Relaxed point defects in KBiO2 (C2/c)

Each is one defect in a periodic cell, named by the atoms that it adds and removes. Nearby atoms may have rearranged, and its site needn't be the most stable one. Unless it was free, the lattice is the bulk crystal's, which may come from another functional.

One Bi vacancy (Bi11K12O24, charge -3), relaxed in r2SCAN:
47
Lattice="3.4057 -7.9589 -4.8993 -8.3767 3.9794 -4.8674 2.8839 3.9794 -9.788" pbc="T T T"
K -0.825 -0.915 -16.039
O -3.152 0.489 -16.023
O -3.963 6.692 -13.834
O 3.057 -0.477 -13.6
O -0.709 3.357 -13.62
K -2.46 1.058 -13.466
Bi -2.361 4.918 -13.476
K 1.574 -2.932 -13.376
O -0.094 -0.473 -13.358
Bi 1.476 0.912 -13.438
O -3.927 3.497 -13.302
O -2.518 -3.41 -11.232
O 1.393 0.529 -11.158
K 3.858 -1.146 -11.1
O -2.506 4.599 -11.059
Bi 3.725 -4.884 -11.02
Bi -0.243 -0.793 -11.009
Bi -4.066 3.218 -11.002
O -1.775 0.608 -10.929
K -0.116 3.058 -10.904
O -5.654 4.584 -10.94
O 2.132 -3.446 -10.755
K -4.278 -1.2 -10.793
O -0.344 -0.463 -8.752
O -4.22 3.551 -8.687
K -1.997 -2.925 -8.607
K 2.066 1.18 -8.621
Bi -5.843 4.907 -8.586
O 3.572 -4.502 -8.461
Bi 2.068 -3.099 -8.509
Bi -1.907 0.977 -8.54
K -5.807 1.11 -8.527
O 0.404 -4.402 -8.392
O -3.535 -0.546 -8.352
O -0.276 2.737 -8.183
O -1.983 0.557 -6.252
O 1.842 -3.401 -6.165
K 0.343 -0.978 -6.217
Bi 0.269 -4.773 -6.097
Bi -3.571 -0.856 -6.118
K -3.599 2.981 -6.088
Bi -7.478 3.068 -6.109
O -1.312 -3.381 -5.985
O -5.161 0.542 -5.961
O 1.009 -0.46 -3.742
K -1.338 1.036 -3.631
O -0.658 0.411 -1.072

One Bi vacancy (Bi11K12O24, charge -2, atomic moments summing to 0.9 μB), loosely relaxed in r2SCAN:
47
Lattice="3.4057 -7.9589 -4.8993 -8.3767 3.9794 -4.8674 2.8839 3.9794 -9.788" pbc="T T T"
K -0.814 -0.901 -16.01
O -3.15 0.457 -16.033
O -3.813 6.592 -13.805
O 3.058 -0.442 -13.602
O -0.757 3.47 -13.581
K -2.471 1.036 -13.469
Bi -2.46 4.87 -13.496
K 1.582 -2.923 -13.39
O -0.097 -0.483 -13.353
Bi 1.462 0.911 -13.44
O -3.991 3.452 -13.314
O -2.506 -3.407 -11.233
O 1.412 0.534 -11.166
K 3.838 -1.181 -11.124
O -2.561 4.649 -11.142
Bi 3.714 -4.896 -10.997
Bi -0.239 -0.768 -10.992
Bi -4.092 3.213 -10.996
O -1.734 0.676 -10.919
K -0.108 3.076 -10.886
O -5.692 4.558 -10.924
O 2.128 -3.454 -10.764
K -4.281 -1.198 -10.786
O -0.336 -0.438 -8.736
O -4.203 3.579 -8.703
K -1.956 -2.915 -8.614
K 2.046 1.2 -8.626
Bi -5.824 4.925 -8.59
O 3.571 -4.506 -8.49
Bi 2.053 -3.107 -8.518
Bi -1.885 1.01 -8.53
K -5.778 1.068 -8.542
O 0.394 -4.425 -8.388
O -3.546 -0.598 -8.309
O -0.321 2.704 -8.186
O 1.855 -3.409 -6.176
K 0.339 -0.974 -6.193
O -1.984 0.559 -6.23
Bi -7.449 3.069 -6.215
Bi 0.265 -4.762 -6.096
Bi -3.559 -0.848 -6.143
K -3.591 2.985 -6.091
O -1.313 -3.365 -5.985
O -5.166 0.543 -5.935
O 1.031 -0.484 -3.671
K -1.344 1.072 -3.622
O -0.619 0.385 -1.074

One interstitial O atom (Bi12K12O25, charge -2), loosely relaxed in r2SCAN:
49
Lattice="3.4057 -7.9589 -4.8993 -8.3767 3.9794 -4.8674 2.8839 3.9794 -9.788" pbc="T T T"
O -1.32 -0.611 -18.509
O -3.052 0.582 -15.956
K -0.774 -1.021 -15.831
O 3.669 -1.273 -13.84
Bi 1.764 0.613 -13.613
K 1.531 -3.004 -13.471
Bi 5.447 -3.033 -13.46
O -0.965 3.93 -13.505
K -2.319 1.155 -13.447
Bi -2.653 5.131 -13.424
O -0.007 -0.534 -13.289
O -4.095 3.57 -13.292
O -2.544 -3.466 -11.104
O 1.394 0.584 -11.052
K -0.155 2.949 -11.128
O -2.609 4.524 -11.074
Bi 3.737 -4.75 -11.004
K -4.049 -1.048 -11.024
K 3.758 -0.976 -11.022
Bi -0.151 -0.792 -10.998
Bi -4.158 3.153 -11.034
O 2.187 -3.343 -10.876
O -1.759 0.563 -10.928
O -5.757 4.516 -10.828
O 3.667 -4.435 -8.704
O -4.248 3.402 -8.691
O -0.365 -0.503 -8.646
Bi -1.965 0.873 -8.577
O 0.476 -4.414 -8.541
Bi 2.054 -3.077 -8.532
O -3.489 -0.514 -8.473
K -5.81 0.984 -8.537
K 1.926 1.1 -8.505
Bi -5.8 4.805 -8.517
K -1.917 -2.924 -8.443
O 0.481 3.504 -8.413
O 1.949 -3.544 -6.292
O -2.113 0.749 -6.288
Bi 0.562 -5.163 -6.243
K 0.237 -1.079 -6.081
K -3.608 3.031 -6.11
Bi -7.557 3.124 -6.052
O -1.159 -3.998 -5.954
Bi -3.606 -0.668 -5.817
O -5.395 0.862 -5.832
O -1.99 -1.631 -4.595
K -1.302 0.939 -3.745
O 1.009 -0.524 -3.562
O -0.74 0.61 -1.071

One interstitial O atom (Bi12K12O25, charge -1, atomic moments summing to 0.9 μB), loosely relaxed in r2SCAN:
49
Lattice="3.4057 -7.9589 -4.8993 -8.3767 3.9794 -4.8674 2.8839 3.9794 -9.788" pbc="T T T"
O -1.338 -0.498 -18.458
O -3.045 0.587 -16.013
K -0.79 -1.028 -15.831
O 3.427 -0.985 -13.731
Bi 1.689 0.537 -13.63
K 1.525 -3.051 -13.48
Bi 5.433 -3.075 -13.456
K -2.251 1.16 -13.484
O -0.925 3.994 -13.518
Bi -2.652 5.115 -13.383
O -0.013 -0.673 -13.284
O -4.071 3.539 -13.294
O -2.523 -3.422 -11.098
O 1.418 0.536 -11.146
K -0.147 2.934 -11.147
O -2.604 4.518 -11.106
Bi 3.741 -4.763 -10.992
K -4.031 -1.035 -11
K 3.766 -0.998 -10.997
Bi -0.148 -0.84 -10.983
Bi -4.158 3.137 -11.033
O 2.185 -3.366 -10.855
O -1.739 0.531 -10.93
O -5.769 4.488 -10.835
O 3.702 -4.431 -8.702
O -4.243 3.411 -8.695
O -0.334 -0.478 -8.644
Bi -1.93 0.897 -8.582
O 0.514 -4.47 -8.467
Bi 2.077 -3.093 -8.517
K -5.808 1.022 -8.537
K 1.951 1.085 -8.544
Bi -5.801 4.806 -8.535
K -1.892 -2.907 -8.401
O -3.469 -0.498 -8.398
O 0.467 3.475 -8.429
O 1.965 -3.519 -6.261
O -2.07 0.809 -6.29
Bi 0.579 -5.124 -6.22
K 0.214 -1.088 -6.062
K -3.596 3.079 -6.077
Bi -7.508 3.151 -6.056
O -1.179 -4.038 -5.987
Bi -3.634 -0.555 -5.886
O -5.386 0.871 -5.849
O -2.182 -1.798 -4.773
K -1.284 0.953 -3.738
O 1.006 -0.548 -3.513
O -0.723 0.574 -1.084

One interstitial K atom (Bi12K13O24, charge +1), loosely relaxed in r2SCAN:
49
Lattice="3.4057 -7.9589 -4.8993 -8.3767 3.9794 -4.8674 2.8839 3.9794 -9.788" pbc="T T T"
O -1.315 -0.521 -18.526
K -0.789 -1.104 -15.912
O -2.977 0.816 -15.95
O 3.077 -0.701 -13.556
Bi 5.424 -3.193 -13.488
O -0.712 3.4 -13.515
K 1.557 -3.132 -13.385
Bi 1.381 0.539 -13.364
O -0.154 -0.871 -13.254
K -2.287 1.065 -13.326
Bi -2.28 4.779 -13.312
O -3.876 3.413 -13.247
O -2.482 -3.424 -11.17
O 1.298 0.297 -11.104
K -4.206 -1.127 -10.997
K 3.806 -0.953 -10.99
Bi -4.059 3.028 -10.98
O -2.412 4.329 -11.047
Bi -0.254 -1.128 -10.92
O -1.85 0.262 -10.861
K -0.133 2.765 -10.905
O -5.59 4.456 -10.893
Bi 3.774 -4.412 -10.68
O 2.121 -3.141 -10.697
K 2.504 1.067 -8.892
O -0.495 -0.751 -8.656
Bi -2.108 0.647 -8.666
O -4.235 3.358 -8.668
Bi -5.722 4.828 -8.575
O 3.664 -4.104 -8.495
K -1.944 -3.097 -8.487
K -5.853 0.987 -8.456
O 0.479 -4.536 -8.353
O -3.673 -0.697 -8.381
Bi 1.893 -2.984 -8.314
O 0.574 3.267 -8.248
K 0.492 0.82 -6.969
O -2.002 0.418 -6.281
Bi -7.485 3.182 -6.188
Bi 0.314 -5.032 -6.058
O 1.822 -3.55 -6.112
K -3.542 2.9 -6.06
Bi -3.627 -0.912 -6.029
O -1.369 -3.786 -5.916
O -5.119 0.555 -5.848
K 0.043 -1.609 -5.739
K -1.381 1.066 -3.675
O 0.957 -0.414 -3.579
O -0.767 0.478 -1.115

One interstitial Bi atom (Bi13K12O24, charge +3), loosely relaxed in r2SCAN:
49
Lattice="3.4057 -7.9589 -4.8993 -8.3767 3.9794 -4.8674 2.8839 3.9794 -9.788" pbc="T T T"
O -1.401 -0.495 -18.548
O -2.993 0.843 -16.049
K -0.743 -0.969 -15.911
Bi -2.322 4.809 -13.568
Bi 5.488 -2.998 -13.544
O -0.78 3.369 -13.52
K 1.479 -2.871 -13.351
O 3.027 0.234 -13.444
K -2.504 1.069 -13.349
O -3.947 3.521 -13.265
O -0.216 -0.779 -13.182
Bi 0.983 0.883 -13.073
O -2.527 -3.54 -11.171
O -2.313 4.741 -11.148
Bi 3.811 -4.489 -11.015
K -4.133 -1.137 -11.037
K 3.721 -0.884 -11.023
O 1.184 0.444 -11.028
Bi -3.884 3.292 -10.99
O -5.457 4.635 -10.859
Bi -0.331 -1.078 -10.815
O -1.868 0.322 -10.818
K -0.28 2.91 -10.777
O 2.111 -3.234 -10.73
O 3.647 -4.375 -8.663
K 2.229 1.116 -8.664
O -4.106 3.497 -8.658
K -1.94 -3.1 -8.566
O -0.347 -0.611 -8.629
Bi -2.028 0.69 -8.565
Bi 1.964 -3.212 -8.514
Bi -5.732 4.794 -8.535
O 0.565 -4.877 -8.391
O -3.501 -0.791 -8.377
K -5.475 1.03 -8.388
O 0.41 3.696 -8.36
Bi 0.252 -5.445 -6.359
K 0.469 0.338 -6.406
O -2.072 0.435 -6.263
O -1.145 -3.874 -6.115
Bi -3.561 -1.026 -6.05
K -3.524 2.866 -6.115
Bi -7.561 3.117 -6.118
O 1.806 -3.836 -6.036
O -5.132 0.357 -5.958
Bi 0.346 -2.476 -5.327
K -1.258 0.879 -3.771
O 1.09 -0.682 -3.718
O -0.792 0.513 -1.17

One interstitial Bi atom (Bi13K12O24, charge +2, atomic moments summing to 0.7 μB), loosely relaxed in r2SCAN:
49
Lattice="3.4057 -7.9589 -4.8993 -8.3767 3.9794 -4.8674 2.8839 3.9794 -9.788" pbc="T T T"
O -1.388 -0.495 -18.551
O -2.972 0.833 -16.064
K -0.718 -0.972 -15.889
Bi 5.479 -3.006 -13.58
O -0.782 3.384 -13.503
Bi -2.374 4.778 -13.476
K 1.472 -2.876 -13.415
O 3.095 0.346 -13.37
K -2.455 1.063 -13.361
O -4 3.449 -13.261
O -0.132 -0.704 -13.182
Bi 1.059 0.975 -13.025
O -2.518 -3.534 -11.154
O -2.429 4.53 -11.132
Bi 3.811 -4.476 -11.006
K -4.141 -1.151 -11.038
K 3.735 -0.885 -11.029
O 1.209 0.452 -10.971
Bi -4.05 3.185 -10.987
O 2.162 -3.172 -10.758
Bi -0.297 -1.068 -10.841
O -1.867 0.305 -10.839
K -0.311 2.905 -10.768
O -5.494 4.678 -10.837
O 3.685 -4.343 -8.662
O -4.146 3.479 -8.653
O -0.375 -0.626 -8.632
Bi -2.04 0.693 -8.592
K 2.227 1.138 -8.633
O 0.614 -4.786 -8.485
Bi 2.008 -3.153 -8.493
K -1.927 -3.097 -8.546
Bi -5.74 4.815 -8.519
O -3.517 -0.775 -8.383
K -5.501 1.027 -8.363
O 0.42 3.67 -8.368
Bi 0.264 -5.504 -6.489
K 0.438 0.33 -6.404
O -2.102 0.497 -6.283
O -1.108 -3.954 -6.102
O 1.78 -3.916 -6.082
K -3.525 2.887 -6.113
Bi -7.53 3.089 -6.118
Bi -3.56 -0.993 -6.031
O -5.138 0.374 -5.911
Bi 0.351 -2.481 -5.362
K -1.252 0.88 -3.786
O 1.073 -0.625 -3.699
O -0.784 0.45 -1.184

O in place of one K atom (Bi12K11O25, charge -3), loosely relaxed in r2SCAN:
48
Lattice="3.4057 -7.9589 -4.8993 -8.3767 3.9794 -4.8674 2.8839 3.9794 -9.788" pbc="T T T"
O -2.976 0.326 -15.893
K -0.616 -1.245 -15.773
O 3.074 -0.514 -13.714
K 2.035 -2.943 -13.561
O -0.828 3.222 -13.582
Bi 5.625 -3.476 -13.48
O -4.646 7.064 -13.493
Bi 1.537 0.876 -13.432
O -4.048 3.174 -13.409
Bi -2.518 4.556 -13.378
O -0.092 -0.423 -13.296
K -2.495 0.972 -13.338
K 3.935 -1.064 -11.236
O 1.469 0.374 -11.166
O -2.418 4.218 -11.17
O -2.695 -3.353 -11.127
Bi -0.149 -0.981 -11.079
K -0.167 2.74 -10.968
Bi 3.757 -4.923 -10.893
O 2.218 -3.47 -10.948
K -4.336 -1.062 -10.93
O -1.761 0.346 -10.846
O -5.639 4.482 -10.835
Bi -4.12 3.096 -10.396
Bi 2.003 -2.97 -8.678
O -0.222 -0.658 -8.713
O -3.714 4.303 -8.702
O 3.529 -4.4 -8.649
K -1.991 -3.086 -8.616
K 2.155 0.853 -8.572
O 0.354 -4.303 -8.544
Bi -1.859 0.651 -8.544
Bi -5.873 4.917 -8.524
O -3.37 -0.767 -8.43
O -5.864 2.809 -8.404
O 0.564 3.163 -8.32
O 1.86 -3.274 -6.39
K -3.846 2.855 -6.401
O -2.019 0.398 -6.252
Bi 0.319 -4.651 -6.206
Bi -3.61 -0.994 -6.106
O -1.326 -3.351 -5.972
K 0.444 -0.985 -5.875
O -5.126 0.409 -5.935
K -1.881 1.247 -3.704
O 0.356 0.301 -3.517
Bi 0.831 -0.852 -1.802
O -0.874 0.351 -0.974

O in place of one K atom (Bi12K11O25, charge -2, atomic moments summing to 0.9 μB), loosely relaxed in r2SCAN:
48
Lattice="3.4057 -7.9589 -4.8993 -8.3767 3.9794 -4.8674 2.8839 3.9794 -9.788" pbc="T T T"
K -0.663 -1.162 -15.854
O -2.994 0.363 -15.943
O 3.066 -0.572 -13.689
O -0.8 3.298 -13.55
O -4.724 7.259 -13.61
K 1.798 -2.917 -13.506
Bi 5.517 -3.293 -13.447
Bi 1.539 0.838 -13.45
K -2.461 0.981 -13.385
Bi -2.43 4.659 -13.402
O -0.082 -0.496 -13.303
O -3.996 3.284 -13.273
K 3.881 -1.029 -11.167
O 1.451 0.42 -11.155
O -2.423 4.369 -11.16
O -2.642 -3.394 -11.138
Bi 3.746 -4.917 -10.951
Bi -0.164 -0.933 -11.039
K -0.18 2.812 -10.964
O 2.191 -3.497 -10.936
K -4.269 -0.988 -10.907
O -5.645 4.504 -10.869
O -1.766 0.412 -10.846
Bi -4.088 3.093 -10.741
O 3.563 -4.467 -8.686
Bi 1.996 -3.06 -8.661
O -0.228 -0.601 -8.701
O -3.823 3.894 -8.719
K -1.934 -3.036 -8.609
K 2.125 0.931 -8.575
O 0.369 -4.401 -8.539
Bi -1.87 0.707 -8.524
O -5.896 2.689 -8.505
Bi -5.855 4.803 -8.543
O -3.36 -0.741 -8.391
O 0.515 3.291 -8.365
O 1.871 -3.373 -6.392
K -3.789 2.808 -6.296
Bi -7.601 3.15 -6.334
Bi 0.322 -4.746 -6.178
O -2.005 0.435 -6.229
Bi -3.575 -0.974 -6.093
O -1.304 -3.414 -5.986
K 0.434 -1.059 -5.963
O -5.138 0.385 -5.914
K -1.676 1.198 -3.661
O 0.466 -0.057 -3.495
O -0.86 0.484 -0.994

O in place of one Bi atom (Bi11K12O25, charge +1), loosely relaxed in r2SCAN:
48
Lattice="3.4057 -7.9589 -4.8993 -8.3767 3.9794 -4.8674 2.8839 3.9794 -9.788" pbc="T T T"
K -0.778 -0.902 -16.005
O -2.95 0.71 -15.737
O -3.506 6.492 -13.703
O 3.045 -0.331 -13.639
O -0.809 3.584 -13.613
K 1.621 -2.88 -13.502
Bi 1.439 0.972 -13.47
Bi -2.588 4.694 -13.53
O -4.108 3.332 -13.358
O -0.136 -0.441 -13.291
K -2.509 0.984 -13.239
O 4.946 -3.479 -12.305
O -2.56 4.617 -11.346
O -2.499 -3.314 -11.24
K 3.791 -1.124 -11.218
O 1.416 0.579 -11.158
Bi 3.7 -4.745 -11.002
Bi -0.117 -0.814 -11.041
O 2.141 -3.369 -10.856
K -0.091 3.109 -10.896
Bi -4.158 3.216 -10.948
O -5.711 4.59 -10.923
K -4.337 -1.167 -10.82
O -1.702 0.624 -10.644
O -4.157 3.67 -8.75
O 3.555 -4.51 -8.667
O -0.155 -0.638 -8.666
K -1.905 -2.987 -8.624
K -5.84 1.103 -8.554
K 2.096 1.268 -8.627
Bi -5.804 4.991 -8.584
Bi 2.034 -3.068 -8.535
Bi -1.685 0.713 -8.478
O 0.408 -4.406 -8.415
O -3.488 -0.312 -8.361
O -0.808 2.534 -8.277
O -1.943 0.554 -6.3
Bi -7.455 3.17 -6.282
O 1.886 -3.379 -6.235
Bi 0.251 -4.702 -6.124
K 0.405 -1.028 -6.086
Bi -3.583 -0.816 -6.105
K -3.593 3.029 -6.143
O -1.349 -3.302 -5.979
O -5.173 0.572 -5.913
O 1.07 -0.467 -3.622
K -1.373 1.134 -3.632
O -0.643 0.45 -1.161

O in place of one Bi atom (Bi11K12O25, charge +3, atomic moments summing to 1.7 μB), loosely relaxed in r2SCAN:
48
Lattice="3.4057 -7.9589 -4.8993 -8.3767 3.9794 -4.8674 2.8839 3.9794 -9.788" pbc="T T T"
O -2.601 0.418 -17.272
O -3.188 0.511 -16.043
K -0.65 -0.976 -15.941
O -3.55 6.504 -13.765
O 3.076 -0.378 -13.637
O -0.825 3.664 -13.624
K 1.552 -2.872 -13.525
Bi 1.467 0.948 -13.458
Bi -2.631 4.703 -13.55
O -4.129 3.321 -13.37
O -0.147 -0.422 -13.281
K -2.507 0.978 -13.31
O -2.596 4.648 -11.382
O -2.485 -3.285 -11.218
K 3.711 -1.094 -11.166
O 1.446 0.564 -11.17
Bi -0.125 -0.796 -11.03
Bi -4.171 3.218 -10.965
Bi 3.434 -4.978 -10.94
O 2.076 -3.445 -10.892
K -0.146 3.1 -10.939
O -5.744 4.588 -10.884
K -4.273 -1.102 -10.815
O -1.701 0.664 -10.66
O 3.53 -4.563 -8.75
O -4.182 3.652 -8.753
O -0.161 -0.603 -8.657
K -1.929 -2.952 -8.556
K -5.833 1.106 -8.559
K 2.071 1.3 -8.611
Bi -5.809 4.969 -8.594
Bi 1.997 -3.079 -8.534
Bi -1.674 0.766 -8.509
O 0.397 -4.433 -8.384
O -3.479 -0.231 -8.352
O -0.802 2.586 -8.32
O 1.927 -3.372 -6.275
O -1.918 0.708 -6.305
Bi -7.431 3.252 -6.192
Bi 0.304 -4.71 -6.1
K 0.384 -1.033 -6.062
Bi -3.541 -0.695 -6.107
K -3.669 3.037 -6.115
O -1.302 -3.351 -5.948
O -5.222 0.592 -5.923
O 1.041 -0.478 -3.524
K -1.414 1.075 -3.518
O -0.668 0.462 -0.994

O in place of one Bi atom (Bi11K12O25, charge -1), loosely relaxed in r2SCAN:
48
Lattice="3.4057 -7.9589 -4.8993 -8.3767 3.9794 -4.8674 2.8839 3.9794 -9.788" pbc="T T T"
O -2.324 1.327 -16.837
K -0.78 -0.884 -16.036
O -3.061 0.508 -15.811
O -3.503 6.478 -13.707
O 3.039 -0.395 -13.634
K 1.547 -2.886 -13.461
Bi 1.408 0.901 -13.463
Bi -2.604 4.666 -13.51
O -0.111 -0.536 -13.359
K -2.458 1.005 -13.351
O -4.144 3.305 -13.353
O -0.839 3.64 -13.44
O -2.544 -3.356 -11.251
O -2.666 4.617 -11.294
K 3.832 -1.22 -11.229
O 1.387 0.56 -11.19
Bi 3.639 -4.938 -11.085
Bi -0.228 -0.783 -10.963
O -1.776 0.598 -10.899
K -0.103 3.079 -10.878
Bi -4.209 3.178 -10.949
O -5.771 4.554 -10.926
O 2.126 -3.494 -10.841
K -4.311 -1.17 -10.783
O -0.321 -0.395 -8.724
K 2.03 1.161 -8.668
O -4.222 3.634 -8.731
O 3.58 -4.527 -8.562
Bi 2.076 -3.107 -8.561
K -1.981 -2.926 -8.617
Bi -5.857 4.97 -8.599
K -5.825 0.997 -8.522
Bi -1.893 1.026 -8.529
O 0.404 -4.398 -8.409
O -3.532 -0.543 -8.3
O -0.251 2.791 -8.237
O -1.963 0.679 -6.288
Bi -7.491 3.131 -6.306
O 1.87 -3.35 -6.214
K 0.275 -0.988 -6.183
Bi -3.559 -0.885 -6.2
Bi 0.271 -4.712 -6.138
K -3.681 2.985 -6.061
O -1.326 -3.343 -6.01
O -5.198 0.506 -5.871
K -1.413 1.113 -3.666
O 1.033 -0.512 -3.646
O -0.66 0.428 -1.186

O in place of one Bi atom (Bi11K12O25, charge -3), relaxed in r2SCAN:
48
Lattice="3.4057 -7.9589 -4.8993 -8.3767 3.9794 -4.8674 2.8839 3.9794 -9.788" pbc="T T T"
K -0.766 -0.851 -16.008
O -2.939 0.793 -15.729
O -3.979 6.701 -13.847
O 3.102 -0.399 -13.6
O -0.713 3.377 -13.601
Bi -2.361 5.021 -13.506
K 1.612 -2.866 -13.404
O -0.059 -0.44 -13.353
Bi 1.495 0.96 -13.436
K -2.398 1.175 -13.254
O -3.929 3.611 -13.308
O -2.422 -3.476 -11.24
K 3.863 -0.985 -11.069
O 1.36 0.604 -11.148
O -2.5 4.731 -11.091
Bi -0.152 -0.869 -11.023
Bi -4.037 3.328 -11.022
Bi 3.942 -4.581 -10.948
K -4.243 -1.234 -10.861
O -1.843 0.33 -10.872
K -0.062 3.179 -10.921
O -5.64 4.668 -10.933
O 2.238 -3.285 -10.755
O -0.297 -0.625 -8.755
O -4.172 3.59 -8.716
O 3.637 -4.442 -8.552
K -1.959 -2.984 -8.626
Bi -1.96 0.721 -8.558
K 1.992 1.316 -8.601
Bi -5.79 4.926 -8.561
Bi 2.096 -3.048 -8.488
K -5.731 1.109 -8.549
O 0.486 -4.408 -8.411
O -3.56 -0.696 -8.374
O -0.63 2.684 -8.399
O 0.505 3.7 -8.269
O -1.97 0.389 -6.262
O 1.916 -3.413 -6.176
K 0.387 -0.984 -6.204
Bi -7.43 3.049 -6.166
K -3.406 2.96 -6.177
Bi 0.316 -4.76 -6.077
O -1.26 -3.363 -5.992
Bi -3.621 -0.941 -6.036
O -5.111 0.577 -5.976
O 1.078 -0.46 -3.749
K -1.3 1.061 -3.718
O -0.575 0.428 -1.213

O in place of one Bi atom (Bi11K12O25, charge -5), loosely relaxed in r2SCAN:
48
Lattice="3.4057 -7.9589 -4.8993 -8.3767 3.9794 -4.8674 2.8839 3.9794 -9.788" pbc="T T T"
K -0.798 -0.934 -16.14
O -2.93 1.124 -16.08
O -0.55 3.069 -13.651
O 3.043 -0.448 -13.617
Bi 1.441 1.008 -13.51
K -2.462 1.06 -13.48
O -0.123 -0.408 -13.403
Bi -2.22 4.832 -13.416
K 1.398 -2.768 -13.333
O -3.852 3.473 -13.212
Bi 4.211 -4.549 -11.66
O 1.324 0.6 -11.179
O -2.761 -3.315 -11.081
K 3.788 -0.897 -11.083
Bi -0.301 -0.726 -11.065
O -1.826 0.657 -10.961
O -2.561 4.662 -10.951
O 2.352 -3.26 -10.868
Bi -4.085 3.247 -10.861
O -5.708 4.545 -10.897
K -4.245 -0.991 -10.838
K -0.116 3.109 -10.791
O -0.384 -0.444 -8.784
Bi 2.295 -3.183 -8.697
O 3.724 -4.65 -8.578
K -1.804 -2.881 -8.608
K 2.102 0.652 -8.606
O 0.58 -4.402 -8.48
Bi -2.008 0.951 -8.483
O 2.149 3.196 -8.546
O -4.367 3.548 -8.549
O -3.63 -0.6 -8.369
K -5.909 1.145 -8.396
Bi -6.089 4.825 -8.402
O -0.743 2.897 -8.22
O -2.013 0.435 -6.304
Bi -3.655 -1.046 -6.167
K 0.352 -1.032 -6.24
Bi 0.392 -4.745 -6.073
O 1.91 -3.336 -6.119
K -3.618 2.958 -6.061
O 2.515 -7.029 -6.046
O -1.265 -3.344 -6.012
O -5.111 0.477 -5.878
Bi -7.935 3.337 -5.494
O -6.288 2.68 -3.99
K -1.349 1.056 -3.76
O 0.858 -0.619 -3.7

O in place of one Bi atom (Bi11K12O25, charge +2, atomic moments summing to 0.8 μB), loosely relaxed in r2SCAN:
48
Lattice="3.4057 -7.9589 -4.8993 -8.3767 3.9794 -4.8674 2.8839 3.9794 -9.788" pbc="T T T"
O -2.582 0.42 -17.247
O -3.175 0.529 -16.017
K -0.636 -1.009 -15.916
O -3.485 6.476 -13.676
O 3.071 -0.363 -13.635
O -0.795 3.631 -13.611
K 1.537 -2.874 -13.534
Bi -2.605 4.677 -13.516
Bi 1.483 0.98 -13.45
O -4.099 3.287 -13.378
O -0.127 -0.401 -13.283
K -2.505 0.973 -13.295
O -2.576 4.586 -11.346
O -2.515 -3.299 -11.238
K 3.714 -1.059 -11.164
O 1.438 0.552 -11.15
Bi -0.13 -0.802 -11.049
Bi 3.432 -4.96 -10.927
O 2.084 -3.422 -10.911
K -0.104 3.11 -10.923
Bi -4.189 3.196 -10.948
O -5.73 4.585 -10.925
K -4.309 -1.158 -10.804
O -1.703 0.665 -10.668
O 3.512 -4.538 -8.753
O -0.173 -0.607 -8.663
O -4.201 3.64 -8.75
K -1.97 -2.965 -8.585
K -5.845 1.122 -8.552
K 2.106 1.311 -8.623
Bi -5.829 4.99 -8.573
Bi 1.982 -3.047 -8.522
Bi -1.676 0.769 -8.521
O 0.388 -4.392 -8.415
O -3.479 -0.231 -8.352
O -0.8 2.585 -8.323
O 1.91 -3.373 -6.276
O -1.914 0.717 -6.311
Bi -7.467 3.189 -6.255
Bi 0.261 -4.694 -6.113
K 0.39 -1.017 -6.081
Bi -3.516 -0.713 -6.097
K -3.704 3.045 -6.11
O -1.325 -3.303 -5.952
O -5.19 0.564 -5.905
O 1.012 -0.432 -3.599
K -1.408 1.095 -3.5
O -0.645 0.456 -1.036

O in place of one Bi atom (Bi11K12O25, charge +4, atomic moments summing to 2.5 μB), loosely relaxed in r2SCAN:
48
Lattice="3.4057 -7.9589 -4.8993 -8.3767 3.9794 -4.8674 2.8839 3.9794 -9.788" pbc="T T T"
O -2.624 0.476 -17.319
O -3.218 0.456 -16.12
K -0.678 -0.967 -15.952
O -3.595 6.502 -13.823
O 3.057 -0.389 -13.667
O -0.805 3.715 -13.611
Bi -2.644 4.695 -13.561
K 1.548 -2.877 -13.521
Bi 1.451 0.951 -13.441
O -4.131 3.308 -13.382
O -0.155 -0.415 -13.283
K -2.528 0.959 -13.318
O -2.618 4.691 -11.406
O -2.465 -3.268 -11.195
K 3.718 -1.111 -11.187
O 1.456 0.551 -11.189
Bi 3.35 -5.076 -10.965
Bi -0.128 -0.802 -11.039
Bi -4.177 3.235 -10.963
O 2.046 -3.49 -10.871
K -0.142 3.103 -10.938
O -5.765 4.587 -10.878
K -4.257 -1.098 -10.78
O -1.687 0.677 -10.668
O 3.506 -4.61 -8.758
O -4.173 3.664 -8.757
O -0.147 -0.604 -8.661
Bi 2.007 -3.121 -8.555
K -5.821 1.085 -8.562
K 2.073 1.272 -8.623
Bi -5.812 4.961 -8.594
K -1.948 -2.913 -8.542
Bi -1.642 0.781 -8.529
O 0.371 -4.434 -8.374
O -3.444 -0.194 -8.322
O -0.751 2.598 -8.322
O 1.922 -3.39 -6.299
O -1.855 0.805 -6.3
Bi 0.255 -4.67 -6.106
K 0.396 -1.032 -6.053
Bi -3.477 -0.635 -6.075
K -3.694 3.039 -6.126
Bi -7.371 3.259 -6.142
O -1.334 -3.318 -5.947
O -5.208 0.593 -5.92
O 1.063 -0.532 -3.478
K -1.386 1.05 -3.443
O -0.627 0.421 -0.911
